Relaxed structures: Fm-3m Au(111) on P63/mmc V2AlC(0001)

1 cell of Au(111) on 1 of V2AlC(0001), with [01-1] along [11-20]; the film is strained by −0.9% and −0.9% in the plane and +1.4% along its normal. The learned potential PET-MAD placed the film on the substrate, for up to three pairs of terminations. DFT then relaxed up to 6 Å on each side of the interface, with the rest of the substrate held and the rest of the film rigid, and the same atoms of each slab alone.

The strained slab of Fm-3m Au(111) alone (Au5), relaxed in r2SCAN+rVV10:
5
Lattice="2.8797 0 0 -1.4399 2.4939 0 0 0 23.04" pbc="T T F"
Au -0.025 1.671 6.707
Au 2.857 0.013 9.13
Au 1.438 0.838 11.522
Au 0.002 1.667 13.93
Au 0.002 0.006 16.397

The interface (Al2Au5C2V4), relaxed in r2SCAN+rVV10:
13
Lattice="2.8797 0 0 -1.4399 2.4939 0 0 0 35.84" pbc="T T F"
V -0.001 1.661 6.584
C -1.44 2.493 7.649
V 1.442 0.831 8.783
Al 0 1.663 10.935
V 1.443 0.829 13.082
C -1.438 2.493 14.204
V -0.001 1.664 15.322
Al 1.44 0.832 17.425
Au -0.01 1.669 19.53
Au 0.016 0.001 21.979
Au 1.48 0.825 24.364
Au 0.044 1.654 26.772
Au -1.397 2.487 29.24
